Relaxed structures from a DFT study of O on N's site in a stack of amorphous HfO2 between TaN(001) electrodes with 4.8 more O per nm²

They can include metastable forms and reference structures, such as a clean host or a free molecule. Learned potentials proposed many of the starting structures, and made any amorphous part.

A periodic cell (Hf57N64O127Ta65), relaxed in r2SCAN:
313
Lattice="11.2093 0 0 0 11.2093 0 -0.2153 0.2225 28.7962" pbc="T T T"
Ta 10.783 0.152 0.029
Ta 3.67 1.157 0.025
N 5.837 1.383 0.035
Ta 7.898 1.933 0.085
Ta 1.097 2.783 0.086
Ta 5.546 3.658 0.066
Ta 9.754 4.309 0.119
N 5.099 5.777 0.107
Ta 7.204 6.296 0.06
Ta 1.98 9.792 0.071
N 4.145 10.19 0.091
N 8.372 10.848 0.098
N 3.32 3.255 0.151
N 0.628 4.931 0.195
N 6.885 8.376 0.204
N 11.045 9.236 0.19
N 9.332 6.668 0.282
N 2.347 7.671 0.253
N 2.892 5.454 1.504
Ta 1.633 0.59 2.03
Ta 7.634 3.981 2.046
N 6.23 10.416 1.962
N 3.726 1.278 2.133
Ta 10.295 2.415 2.064
N 0.267 7.086 2.081
N 4.597 8.013 2.084
N 7.097 6.112 2.249
N 8.983 8.865 2.154
N 10.584 0.192 2.296
Ta 5.919 1.378 2.283
N 8.129 1.85 2.319
N 1.22 2.8 2.298
Ta 3.256 3.5 2.275
N 5.463 3.6 2.314
Ta 0.911 5.028 2.34
Ta 6.839 8.337 2.348
N 2.086 9.581 2.271
Ta 4.124 10.267 2.259
Ta 8.302 10.888 2.27
N 9.832 4.556 2.382
Ta 4.876 5.777 2.359
Ta 9.263 6.733 2.395
Ta 2.478 7.349 2.364
Ta 11.155 9.255 2.398
N 1.675 0.72 4.242
Ta 3.834 0.959 4.258
N 10.186 2.22 4.272
N 7.58 4.113 4.321
Ta 0.317 7.232 4.34
Ta 4.657 7.878 4.316
Ta 6.35 10.601 4.271
Ta 7.254 6.351 4.404
Ta 8.815 8.74 4.429
Ta 10.78 0.147 4.513
Ta 8.059 1.976 4.541
Ta 1.056 2.857 4.474
N 3.23 3.118 4.453
N 0.705 5.067 4.517
Ta 2.916 5.348 4.485
N 2.482 7.584 4.531
Ta 1.878 9.738 4.473
N 4.14 10.016 4.533
N 8.547 10.97 4.472
N 5.902 1.544 4.56
Ta 5.363 3.698 4.555
Ta 9.805 4.386 4.596
N 9.461 6.572 4.566
N 5.106 5.827 4.68
N 6.682 8.481 4.697
N 10.912 9.239 4.704
Ta 1.46 0.644 6.535
N 3.603 0.977 6.465
N 6.326 10.64 6.508
Ta 10.172 2.437 6.586
Ta 3.476 3.125 6.648
Ta 7.806 4.038 6.587
Ta 0.615 4.792 6.634
N 10.506 0.219 6.732
N 7.983 1.831 6.664
N 1.216 2.773 6.691
N 5.631 3.76 6.702
N 2.845 5.392 6.746
N 7.214 6.242 6.673
Ta 9.319 6.824 6.705
N 0.32 7.052 6.692
Ta 2.393 7.695 6.681
N 4.514 7.997 6.687
N 8.867 8.823 6.683
N 2.071 9.783 6.69
Ta 8.426 10.813 6.699
Ta 5.72 1.548 6.786
N 9.801 4.628 6.911
Ta 6.634 8.439 6.905
Ta 4.284 10.172 6.864
Ta 5.041 5.865 7.023
Ta 11.095 9.244 6.973
N 1.587 0.767 8.74
N 10.299 2.413 8.689
Ta 3.814 1.121 8.79
Ta 8.152 2.129 8.773
N 3.246 3.191 8.776
N 7.733 4.176 8.788
N 0.681 4.955 8.77
N 9.428 6.668 8.796
N 2.399 7.582 8.767
Ta 6.329 10.43 8.797
N 8.48 11.001 8.797
Ta 10.716 0.176 8.949
Ta 5.45 3.686 8.867
Ta 7.271 6.3 8.927
N 6.043 1.525 8.968
Ta 2.854 5.294 8.953
Ta 0.272 7.319 8.972
Ta 1.835 9.738 8.957
N 4.09 10.009 8.992
Ta 4.596 7.798 9.144
N 6.964 8.421 9.096
Ta 9.869 4.548 9.341
N 10.787 9.283 9.261
Ta 1.102 2.824 9.543
Ta 8.791 9.116 9.939
O 3.839 6.221 10.321
O 2.204 4.348 10.739
O 10.802 0.672 10.78
O 8.028 2.244 10.769
O 5.273 3.81 10.789
O 6.127 10.656 10.793
O 4.067 1.08 10.884
O 10.896 3.471 10.878
O 7.239 5.898 10.859
O 0.745 7.102 10.981
O 2.142 9.742 11.002
O 1.738 1.984 11.137
O 9.797 5.465 11.077
O 4.889 8.167 11.177
Hf 6.118 1.397 11.301
O 8.812 10.368 11.338
O 8.604 7.989 11.501
Hf 5.37 5.91 11.61
Hf 4.228 10.029 11.629
Hf 0.62 5.171 11.98
Hf 3.317 2.966 12.193
Hf 0.715 0.704 12.421
Hf 1.328 8.416 12.527
Hf 8.912 2.56 12.581
Hf 8.666 6.211 12.569
O 0.092 10.004 12.754
O 7.49 1.199 12.916
O 5.169 2.374 12.918
O 4.185 4.859 12.91
O 7.896 4.256 12.987
Hf 9.267 9.442 13.018
O 5.215 10.956 13.096
O 1.789 3.938 13.225
O 6.57 6.552 13.185
O 10.304 7.671 13.235
O 2.515 1.224 13.336
O 1.604 6.475 13.334
O 3.132 9.114 13.286
O 10.584 1.775 13.397
O 10.484 5.154 13.541
O 7.67 8.892 14.238
Hf 5.939 1.112 14.295
Hf 2.96 5.134 14.514
O 9.416 10.751 14.583
O 4.237 6.902 14.657
O 8.619 2.619 14.752
O 1.151 8.46 14.84
O 8.56 6.165 14.877
Hf 11.013 6.617 14.911
Hf 6.255 7.517 14.882
Hf 7.487 4.282 15.012
O 3.339 3.142 15.089
O 0.64 0.35 15.193
Hf 2.492 1.17 15.35
Hf 3.238 8.5 15.34
Hf 9.996 1.367 15.537
O 4.413 0.667 15.602
O 5.139 9.169 15.701
O 7 0.123 15.754
O 6.103 2.978 15.762
O 1.583 6.04 15.841
O 9.988 8.278 15.908
O 6.322 5.831 16.093
Hf 8.283 9.766 16.055
Hf 0.321 9.741 16.158
O -0.057 2.817 16.324
O 2.515 10.23 16.469
O 7.333 8.03 16.719
O 3.737 5.071 16.752
Hf 4.346 3.167 16.913
O 8.373 4.284 16.907
O 10.514 5.685 16.85
Hf 8.587 6.424 16.96
Hf 5.431 10.73 17.043
O 9.877 10.749 16.982
O 2.68 1.99 17.208
O 3.45 7.584 17.236
O 9.002 1.787 17.498
O 5.427 1.539 17.835
Hf 10.336 3.821 17.753
Hf 2.076 6.12 17.832
Hf 5.22 6.335 17.864
O 0.801 8.85 17.908
O 7.162 10.154 17.94
O 0.839 0.478 18.07
Hf 7.253 2.68 18.102
O 5.732 4.199 18.354
O 1.239 4.284 18.477
O 9.388 7.546 18.456
O 7.283 6.248 18.685
Hf 2.257 10.278 18.685
O 4.405 10.567 18.81
Hf 10.164 0.29 18.902
Hf 1.698 2.26 18.93
O 5.543 8.04 19.12
Hf 7.581 8.476 19.138
O 10.882 2.35 19.215
O 3.648 3.03 19.223
O 3.719 5.851 19.16
O 8.508 3.641 19.376
O 0.968 6.745 19.5
Hf 10.852 8.346 19.587
O 9.267 9.772 19.554
Hf 4.686 1.285 19.829
O 6.771 1.591 19.815
O 2.644 0.77 19.971
O 0.552 10.196 20.045
O 2.786 9.002 20.167
O 10.288 4.975 20.32
Hf 4.499 4.446 20.394
Hf 8.184 5.391 20.418
O 9.155 1.118 20.459
O 8.373 7.349 20.813
Hf 4.748 9.072 20.775
Hf 9.997 2.895 21.023
O 6.961 9.438 20.988
Hf 1.069 5.375 21.057
O 6.313 4.887 21.226
Hf 7.458 0.323 21.305
O 0.95 3.195 21.339
O 5.267 11.25 21.358
O 4.847 2.692 21.514
O 3.064 4.989 21.653
O 10.872 8.417 21.715
O 4.734 7.418 21.815
Hf 1.602 9.564 21.872
O 8.548 4.131 22.12
O 1.862 7.192 22.126
Hf 8.557 8.576 22.432
O 3.517 9.929 22.4
O 8.891 10.586 22.459
O 0.794 11.259 22.602
O 7.189 1.671 22.706
O 10.326 1.911 22.717
Hf 6.293 3.491 22.85
O 0.09 5.364 22.774
Hf 3.667 6.425 23.128
O 9.33 6.866 23.182
Hf 4.405 0.293 23.309
Hf 1.022 2.343 23.313
Hf 0.244 7.367 23.518
Hf 9.437 4.86 23.82
Hf 10.344 11.06 23.778
O 2.775 1.342 23.905
O 4.796 4.734 23.854
O 1.414 9.043 24.005
O 6.21 10.843 23.984
O 7.344 8.36 24.054
O 9.976 9.009 24.233
O 5.25 2.139 24.332
O 2.111 3.793 24.343
O 4.496 7.949 24.521
O 7.55 3.41 24.561
O 10.77 3.531 24.638
O 2.09 6.613 24.606
O 9.03 0.969 24.831
O 7.983 5.745 24.851
O 0.47 1.094 25.009
Hf 7.095 1.331 25.045
O 3.767 10.423 25.03
O 10.623 6.236 25.107
Hf 6.009 9.311 25.291
Hf 3.923 3.462 25.372
Hf 8.83 7.554 25.387
Hf 2.79 8.422 25.485
Hf 0.962 4.902 25.68
Hf 2.258 0.41 25.79
Hf 10.075 2.237 26.296
Hf 7.421 4.493 26.382
O 7.869 9.079 26.499
O 6.303 11.221 26.509
O 2.86 4.773 26.567
O 3.416 1.754 26.65
O 5.423 3.888 26.745
O 7.848 2.266 26.792
O 9.445 4.354 26.792
O 1.905 9.855 26.788
O 0.671 3.205 26.872
O 7.22 6.524 26.944
O 10.298 0.323 26.964
O 10.022 8.029 27.043
O 1.039 6.594 27.053
O 3.53 7.297 27.056
O 5.152 9.117 27.107
Ta 2.623 5.903 28.239
Ta 8.702 9.019 28.32
Ta 6.029 10.618 28.36
N 1.399 0.94 28.487
N 9.875 2.42 28.627
N 7.415 4.357 28.617
Ta -0.025 7.345 28.568
Ta 4.402 8.139 28.69

A periodic cell (Hf57N64O127Ta65), relaxed in r2SCAN:
313
Lattice="11.2093 0 0 0 11.2093 0 -0.2153 0.2225 28.7962" pbc="T T T"
Ta 10.731 0.135 0.022
N 5.8 1.327 0.041
Ta 7.078 6.265 0.031
Ta 3.642 1.136 0.051
Ta 7.854 1.903 0.081
Ta 1.023 2.763 0.115
Ta 5.489 3.585 0.08
Ta 9.691 4.271 0.135
Ta 1.917 9.751 0.082
N 4.104 10.151 0.109
N 8.329 10.793 0.097
N 3.243 3.231 0.178
N 0.558 4.88 0.222
N 5.001 5.721 0.161
N 9.232 6.588 0.231
N 6.807 8.35 0.19
N 10.99 9.222 0.175
N 2.304 7.622 0.255
N 2.812 5.418 1.548
N 0.174 7.046 2.019
N 6.168 10.383 1.997
Ta 1.578 0.504 2.083
N 3.67 1.256 2.143
Ta 10.243 2.352 2.075
Ta 7.574 3.929 2.061
N 4.532 7.978 2.11
N 8.934 8.766 2.096
Ta 4.043 10.235 2.249
N 10.551 0.105 2.342
Ta 5.87 1.329 2.3
N 8.08 1.774 2.289
Ta 3.155 3.46 2.304
N 5.384 3.563 2.32
N 7.018 6.085 2.251
Ta 6.769 8.318 2.348
N 2.02 9.512 2.295
Ta 8.274 10.8 2.261
N 1.135 2.749 2.383
N 9.767 4.469 2.428
Ta 0.813 4.999 2.355
Ta 4.8 5.733 2.378
Ta 9.182 6.636 2.375
Ta 2.395 7.338 2.363
Ta 11.11 9.178 2.357
N 1.594 0.6 4.3
Ta 3.743 0.902 4.263
N 10.105 2.198 4.297
N 7.494 3.996 4.336
Ta 0.34 7.049 4.292
Ta 4.532 7.787 4.339
Ta 6.325 10.605 4.32
Ta 7.259 6.251 4.431
Ta 8.743 8.597 4.402
N 8.542 10.835 4.41
Ta 7.938 1.804 4.477
N 3.146 3.073 4.504
Ta 5.235 3.697 4.521
Ta 2.845 5.337 4.512
N 9.472 6.506 4.537
N 10.873 9.1 4.542
Ta 1.826 9.675 4.494
N 4.11 9.985 4.524
Ta 10.674 0.104 4.612
N 5.763 1.557 4.564
Ta 1.02 2.663 4.631
N 0.643 4.876 4.572
N 6.574 8.411 4.614
Ta 9.697 4.366 4.681
N 5.076 5.794 4.663
N 2.42 7.559 4.654
N 3.528 0.954 6.474
N 6.283 10.597 6.511
Ta 1.388 0.667 6.598
N 7.902 1.796 6.627
Ta 10.1 2.414 6.611
Ta 7.729 4.014 6.592
N 0.239 7.04 6.629
N 4.479 7.93 6.645
N 8.814 8.745 6.629
Ta 8.435 10.798 6.6
Ta 3.369 3.104 6.72
N 5.568 3.632 6.688
Ta 0.59 4.748 6.707
N 2.752 5.32 6.73
N 7.143 6.197 6.66
Ta 9.293 6.738 6.689
Ta 11.014 9.293 6.701
N 1.997 9.733 6.655
Ta 5.643 1.461 6.792
Ta 6.589 8.41 6.844
Ta 4.183 10.128 6.84
N 10.47 0.237 6.934
N 1.112 2.751 6.929
Ta 4.96 5.746 6.911
Ta 2.34 7.561 6.905
N 9.745 4.599 7.043
N 1.573 0.516 8.743
N 10.13 2.331 8.732
N 8.38 10.839 8.715
Ta 3.777 0.967 8.788
Ta 8.04 2.113 8.76
N 3.103 3.062 8.83
N 7.614 4.111 8.811
N 0.64 5.064 8.821
N 9.254 6.809 8.811
Ta 6.299 10.318 8.78
N 5.959 1.472 8.934
Ta 5.273 3.682 8.932
Ta 7.181 6.167 8.929
Ta 0.414 7.226 8.947
N 10.913 9.195 8.947
Ta 2.019 9.523 8.903
Ta 2.831 5.24 8.993
Ta 4.606 7.727 8.962
N 4.137 9.905 9.041
N 2.534 7.356 9.13
N 6.82 8.268 9.069
Ta 10.376 11.145 9.133
Ta 9.877 4.467 9.321
Ta 0.923 2.395 9.464
Ta 8.768 8.731 9.674
O 4.754 5.646 9.872
O 11.096 0.92 10.656
O 7.973 2.208 10.76
O 5.125 3.283 10.834
O 10.966 3.499 10.822
O 6.211 10.539 10.783
O 4.031 0.783 10.89
O 2.501 4.801 10.909
O 7.123 5.92 10.896
O 9.427 10.265 10.897
O 9.735 5.438 11.032
O 0.647 7.147 11.014
O 2.191 9.632 10.964
O 4.689 7.972 11.126
O 1.878 2.167 11.153
Hf 6.039 1.341 11.301
O 8.491 8.086 11.457
Hf 4.235 9.988 11.585
Hf 5.318 6.168 11.791
Hf 0.687 5.209 11.905
Hf 3.419 3.091 12.205
Hf 0.826 0.884 12.471
Hf 8.7 6.265 12.541
Hf 1.337 8.491 12.503
Hf 8.842 2.606 12.565
O 0.193 10.181 12.706
Hf 9.344 9.592 12.811
O 7.531 1.124 12.867
O 5.178 2.329 13.027
O 7.9 4.331 12.997
O 4.305 4.905 12.985
O 5.274 10.908 13.056
O 1.843 4.039 13.248
O 6.671 6.668 13.207
O 10.316 7.864 13.198
O 10.573 1.895 13.34
O 1.635 6.566 13.329
O 3.166 9.184 13.279
O 2.58 1.327 13.372
O 10.519 5.321 13.473
O 7.726 8.986 14.156
Hf 5.993 1.027 14.271
O 9.441 10.834 14.438
Hf 2.979 5.21 14.538
O 4.304 7 14.591
O 8.564 2.641 14.716
O 1.19 8.569 14.817
O 8.615 6.235 14.865
Hf 11.063 6.736 14.866
Hf 6.321 7.639 14.897
Hf 7.493 4.357 15.029
O 0.681 0.447 15.147
O 3.349 3.217 15.149
Hf 3.279 8.57 15.321
Hf 2.555 1.218 15.381
Hf 10.009 1.431 15.459
O 4.477 0.709 15.614
O 5.182 9.256 15.704
O 7.084 0.193 15.782
O 1.636 6.172 15.833
O 6.161 3.081 15.899
O 10.052 8.368 15.893
Hf 8.372 9.821 15.941
O 6.359 5.927 16.085
Hf 0.4 9.829 16.165
O -0.082 2.882 16.286
O 2.541 10.31 16.458
O 7.405 8.126 16.679
O 3.776 5.158 16.753
O 10.579 5.771 16.815
O 9.927 10.866 16.849
O 8.43 4.358 16.885
Hf 8.652 6.506 16.936
Hf 4.348 3.241 16.955
Hf 5.516 10.797 17.078
O 2.69 2.015 17.246
O 3.52 7.659 17.218
O 8.989 1.826 17.49
Hf 10.393 3.923 17.731
Hf 2.119 6.215 17.837
O 5.443 1.604 17.853
Hf 5.267 6.406 17.869
O 0.873 8.889 17.897
O 7.251 10.231 17.945
O 0.826 0.492 18.137
Hf 7.256 2.771 18.068
O 1.286 4.345 18.442
O 5.75 4.294 18.396
O 9.454 7.636 18.413
O 7.355 6.321 18.658
Hf 2.316 10.305 18.722
Hf 10.082 0.451 18.774
O 4.463 10.626 18.815
Hf 1.716 2.304 18.977
O 5.624 8.1 19.105
Hf 7.665 8.555 19.1
O 10.893 2.439 19.174
O 3.672 3.094 19.23
O 3.752 5.934 19.167
O 8.533 3.72 19.35
O 1.01 6.8 19.505
O 9.373 9.876 19.492
Hf 10.908 8.417 19.592
Hf 4.723 1.34 19.843
O 6.808 1.658 19.803
O 2.691 0.816 19.984
O 0.724 10.135 20.11
O 2.921 9.007 20.157
O 10.336 5.019 20.295
O 9.186 1.196 20.441
Hf 4.548 4.514 20.386
Hf 8.229 5.446 20.408
O 8.474 7.413 20.767
Hf 4.842 9.087 20.793
Hf 10.035 2.957 21.011
Hf 1.116 5.41 21.042
O 7.048 9.493 20.962
O 6.364 4.94 21.234
Hf 7.497 0.387 21.291
O 1.007 3.212 21.284
O 5.321 11.299 21.366
O 4.89 2.751 21.504
O 3.103 5.02 21.654
O 10.908 8.438 21.725
O 4.808 7.422 21.822
Hf 1.698 9.546 21.878
O 8.606 4.184 22.119
O 1.919 7.225 22.114
Hf 8.637 8.626 22.39
O 3.607 9.927 22.406
O 8.944 10.639 22.42
O 0.889 11.265 22.624
O 7.231 1.708 22.716
O 10.393 1.931 22.686
Hf 6.325 3.527 22.845
O 0.132 5.375 22.753
Hf 3.727 6.435 23.144
O 9.37 6.901 23.18
Hf 4.448 0.3 23.325
Hf 1.081 2.368 23.295
Hf 0.32 7.373 23.501
Hf 10.392 11.135 23.727
O 2.839 1.401 23.924
O 4.828 4.739 23.866
Hf 9.444 4.911 23.858
O 7.422 8.429 24.013
O 1.495 9.028 24.019
O 6.24 10.848 24.003
O 10.062 9.075 24.205
O 5.298 2.15 24.334
O 2.128 3.817 24.326
O 4.554 7.948 24.524
O 7.582 3.495 24.551
O 10.771 3.566 24.64
O 2.153 6.614 24.61
O 9.057 1.015 24.81
O 0.498 1.14 24.986
Hf 7.117 1.34 25.046
O 8.09 5.849 25
O 3.772 10.437 25.018
O 10.697 6.27 25.087
Hf 8.962 7.668 25.325
Hf 6.06 9.285 25.299
Hf 3.921 3.42 25.368
Hf 2.855 8.431 25.506
Hf 0.987 4.9 25.684
Hf 2.257 0.394 25.773
Hf 10.066 2.263 26.296
Hf 7.373 4.512 26.403
O 7.84 8.964 26.522
O 6.34 11.178 26.506
O 2.87 4.726 26.581
O 3.387 1.726 26.672
O 7.817 2.256 26.784
O 5.391 3.811 26.761
O 9.404 4.344 26.823
O 1.902 9.857 26.79
O 0.647 3.206 26.894
O 10.32 0.346 26.951
O 6.783 6.415 26.961
O 1.033 6.51 27.084
O 3.512 7.25 27.073
O 10.031 8.004 27.057
O 5.073 9.119 27.076
Ta 2.618 5.839 28.27
Ta 5.989 10.582 28.344
Ta 8.692 8.923 28.371
N 1.365 0.926 28.563
N 9.816 2.396 28.632
N 7.346 4.327 28.626
Ta -0.041 7.276 28.597
Ta 4.351 8.12 28.69

A periodic cell (Hf57N64O127Ta65), relaxed in r2SCAN:
313
Lattice="11.2093 0 0 0 11.2093 0 -0.2153 0.2225 28.7962" pbc="T T T"
Ta 10.727 0.132 0.03
N 5.788 1.32 0.049
Ta 7.065 6.247 0.041
Ta 3.619 1.125 0.065
Ta 7.842 1.9 0.084
Ta 1.012 2.758 0.129
Ta 5.481 3.589 0.096
Ta 9.691 4.262 0.141
Ta 1.913 9.745 0.092
N 4.1 10.146 0.123
N 8.312 10.788 0.104
N 3.226 3.225 0.196
N 0.551 4.876 0.238
N 4.986 5.716 0.174
N 9.219 6.58 0.238
N 6.794 8.34 0.204
N 10.984 9.217 0.185
N 2.294 7.617 0.269
N 2.796 5.415 1.566
N 0.16 7.04 2.034
N 6.161 10.381 2.026
Ta 1.569 0.502 2.09
Ta 10.222 2.348 2.086
Ta 7.537 3.918 2.067
N 4.522 7.973 2.125
N 8.927 8.761 2.093
N 3.661 1.257 2.155
Ta 5.861 1.335 2.311
N 8.072 1.754 2.276
Ta 3.134 3.455 2.325
N 5.354 3.562 2.332
N 7.004 6.076 2.278
N 2.008 9.511 2.31
Ta 4.031 10.234 2.263
Ta 8.268 10.779 2.271
N 10.546 0.1 2.351
N 1.11 2.741 2.413
N 9.738 4.471 2.423
Ta 0.797 4.987 2.374
Ta 4.783 5.732 2.397
Ta 9.156 6.65 2.378
Ta 2.384 7.335 2.378
Ta 6.758 8.311 2.363
Ta 11.102 9.172 2.373
N 1.576 0.607 4.306
Ta 3.714 0.893 4.275
N 10.081 2.206 4.324
N 7.461 3.987 4.318
Ta 0.33 7.031 4.307
Ta 6.315 10.612 4.344
Ta 4.513 7.789 4.359
Ta 8.727 8.611 4.403
N 8.539 10.839 4.406
Ta 7.901 1.796 4.454
N 3.126 3.069 4.527
Ta 5.205 3.713 4.53
Ta 2.819 5.342 4.54
Ta 7.239 6.234 4.461
N 9.452 6.526 4.522
Ta 1.815 9.677 4.509
N 4.105 9.98 4.527
Ta 10.666 0.109 4.629
N 5.727 1.568 4.561
N 0.621 4.867 4.619
N 6.563 8.407 4.641
N 10.862 9.104 4.561
Ta 1.009 2.667 4.672
Ta 9.668 4.392 4.676
N 5.056 5.801 4.681
N 2.403 7.559 4.683
N 3.508 0.923 6.492
N 6.273 10.605 6.534
Ta 1.369 0.65 6.592
N 7.894 1.814 6.611
Ta 10.085 2.453 6.638
Ta 7.709 4.018 6.563
N 0.198 7.023 6.641
N 8.799 8.748 6.632
Ta 8.409 10.8 6.584
Ta 3.361 3.094 6.744
N 5.532 3.669 6.714
N 2.738 5.298 6.746
N 7.119 6.205 6.739
Ta 9.309 6.728 6.686
N 4.442 7.927 6.665
Ta 11.004 9.28 6.736
N 1.988 9.705 6.699
Ta 5.614 1.49 6.766
Ta 0.536 4.783 6.79
Ta 4.181 10.102 6.826
N 10.442 0.245 6.926
Ta 2.283 7.502 6.941
Ta 6.572 8.399 6.879
N 1.098 2.754 6.993
N 9.698 4.606 7.034
Ta 4.935 5.794 6.962
N 1.585 0.55 8.739
N 7.593 4.072 8.732
N 8.351 10.87 8.705
Ta 3.785 1.058 8.777
Ta 7.999 2.051 8.754
N 10.073 2.422 8.77
N 9.248 6.821 8.786
Ta 6.28 10.329 8.792
N 5.904 1.502 8.914
N 3.151 3.132 8.873
Ta 7.113 6.201 8.921
Ta 2.013 9.536 8.936
Ta 5.341 3.746 8.973
N 0.607 4.93 8.982
Ta 2.775 5.3 8.988
Ta 0.44 7.206 9.014
Ta 4.64 7.843 9.033
N 10.938 9.18 8.979
N 4.087 9.999 8.999
N 2.58 7.432 9.145
Ta 10.364 11.16 9.087
N 6.818 8.288 9.158
Ta 0.893 2.397 9.287
Ta 9.578 4.696 9.622
Ta 8.775 8.774 9.66
O 5.406 5.905 10.098
O 11.106 1.009 10.582
O 7.858 2.128 10.72
O 7.979 5.503 10.687
O 5.163 3.347 10.849
O 6.097 10.579 10.776
O 3.922 0.981 10.911
O 9.416 10.315 10.872
O 2.872 5.163 11.011
O 10.301 5.948 11.012
O 2.154 9.846 10.982
O 1.601 2.651 11.103
O 0.977 7.359 11.068
O 10.015 3.588 11.162
O 4.512 8.151 11.156
Hf 6.015 1.351 11.351
O 8.511 8.108 11.438
Hf 4.168 10.156 11.666
Hf 0.883 5.439 11.975
Hf 4.867 6.325 11.974
Hf 3.455 3.114 12.145
Hf 0.758 1.043 12.382
Hf 8.823 2.638 12.495
Hf 8.824 6.252 12.453
Hf 1.33 8.691 12.535
O 0.156 10.356 12.685
O 7.528 1.035 12.812
Hf 9.33 9.65 12.781
O 6.592 6.711 12.878
O 5.187 2.384 13.049
O 7.966 4.372 13.046
O 4.363 4.775 13.149
O 5.256 11.079 13.058
O 10.405 7.99 13.179
O 2.536 1.396 13.255
O 1.892 4.112 13.256
O 3.153 9.321 13.34
O 10.523 1.915 13.383
O 1.72 6.68 13.376
O 10.6 5.457 13.489
O 7.744 8.971 14.1
Hf 6.14 1.186 14.319
O 4.322 7.009 14.336
O 9.424 10.831 14.444
Hf 3.013 5.154 14.608
O 8.394 2.522 14.708
Hf 6.392 7.562 14.738
O 8.424 6.307 14.778
O 1.185 8.683 14.822
Hf -0.053 6.854 14.864
Hf 7.46 4.348 15.022
O 0.702 0.471 15.212
O 3.299 3.155 15.178
Hf 2.613 1.172 15.283
Hf 3.275 8.483 15.31
Hf 9.959 1.413 15.428
O 4.526 0.684 15.56
O 5.204 9.15 15.637
O 1.752 6.363 15.839
O 7.064 11.327 15.781
O 6.116 3.032 15.871
O 10.06 8.356 15.899
Hf 8.367 9.773 15.92
O 6.247 5.878 15.987
O 11.069 2.887 16.242
Hf 0.438 9.884 16.236
O 2.614 10.254 16.48
O 7.396 8.07 16.62
O 3.754 5.095 16.739
O 10.61 5.77 16.696
O 8.445 4.375 16.825
O 9.9 10.841 16.838
Hf 8.695 6.521 16.881
Hf 4.326 3.169 16.969
Hf 5.478 10.708 17.004
O 2.681 1.897 17.208
O 3.646 7.605 17.191
O 8.955 1.798 17.466
Hf 10.412 3.935 17.69
O 5.446 1.552 17.84
Hf 5.306 6.378 17.826
Hf 2.158 6.218 17.866
O 0.938 8.809 17.901
O 7.228 10.168 17.923
O 0.796 0.391 18.12
Hf 7.247 2.739 18.07
O 1.293 4.321 18.339
O 5.754 4.255 18.37
O 9.483 7.604 18.396
O 7.393 6.289 18.597
Hf 10.046 0.444 18.742
Hf 2.354 10.256 18.734
O 4.487 10.582 18.806
Hf 1.716 2.255 18.91
O 10.901 2.419 19.133
O 3.777 5.91 19.145
O 5.66 8.041 19.125
Hf 7.68 8.525 19.082
O 3.662 3.06 19.185
O 8.553 3.707 19.309
O 1.026 6.754 19.522
O 9.401 9.852 19.469
Hf 10.929 8.388 19.597
Hf 4.73 1.292 19.817
O 6.81 1.651 19.799
O 2.688 0.791 19.95
O 0.774 10.065 20.125
O 2.963 8.951 20.154
O 10.348 5.001 20.294
O 9.187 1.182 20.43
Hf 4.547 4.478 20.366
Hf 8.237 5.418 20.382
O 8.472 7.38 20.756
Hf 4.874 9.049 20.793
O 7.072 9.475 20.948
Hf 10.052 2.939 20.994
Hf 1.117 5.391 21.079
O 6.365 4.905 21.204
Hf 7.504 0.371 21.291
O 1.004 3.206 21.283
O 5.334 11.273 21.352
O 4.876 2.723 21.484
O 3.114 5.01 21.639
O 10.902 8.396 21.725
O 4.831 7.398 21.842
Hf 1.72 9.502 21.892
O 8.616 4.164 22.101
O 1.924 7.21 22.132
Hf 8.637 8.6 22.384
O 3.623 9.907 22.401
O 8.945 10.617 22.416
O 0.88 11.218 22.622
O 7.223 1.692 22.711
O 10.399 1.911 22.672
Hf 6.312 3.506 22.838
O 0.131 5.361 22.777
Hf 3.737 6.418 23.156
O 9.36 6.879 23.183
Hf 4.454 0.287 23.317
Hf 1.078 2.352 23.302
Hf 0.311 7.361 23.521
Hf 10.391 11.113 23.726
O 2.83 1.368 23.902
O 4.827 4.724 23.861
Hf 9.431 4.891 23.857
O 7.419 8.422 24.011
O 1.498 9.008 24.034
O 6.244 10.838 24.003
O 10.062 9.054 24.205
O 5.29 2.139 24.329
O 2.125 3.795 24.336
O 7.575 3.487 24.541
O 4.552 7.925 24.534
O 10.764 3.549 24.641
O 2.15 6.595 24.622
O 9.054 1.004 24.806
O 0.498 1.122 24.984
Hf 7.115 1.329 25.045
O 8.079 5.835 25
O 3.783 10.421 25.014
O 10.684 6.256 25.096
Hf 8.948 7.653 25.331
Hf 6.055 9.278 25.305
Hf 3.92 3.412 25.388
Hf 2.857 8.41 25.52
Hf 0.979 4.887 25.692
Hf 2.262 0.375 25.762
Hf 10.059 2.251 26.302
Hf 7.368 4.502 26.407
O 7.826 8.954 26.524
O 6.331 11.17 26.507
O 2.86 4.714 26.593
O 3.375 1.717 26.669
O 7.811 2.248 26.781
O 5.388 3.808 26.763
O 9.399 4.335 26.826
O 1.908 9.85 26.796
O 0.637 3.198 26.904
O 10.31 0.338 26.957
O 6.783 6.407 26.969
O 1.019 6.499 27.094
O 3.501 7.235 27.088
O 10.018 7.998 27.062
O 5.061 9.109 27.082
Ta 2.598 5.828 28.288
Ta 5.982 10.58 28.348
Ta 8.679 8.914 28.378
N 1.35 0.919 28.571
N 9.806 2.387 28.639
N 7.345 4.318 28.629
Ta -0.055 7.273 28.607
Ta 4.344 8.112 28.7
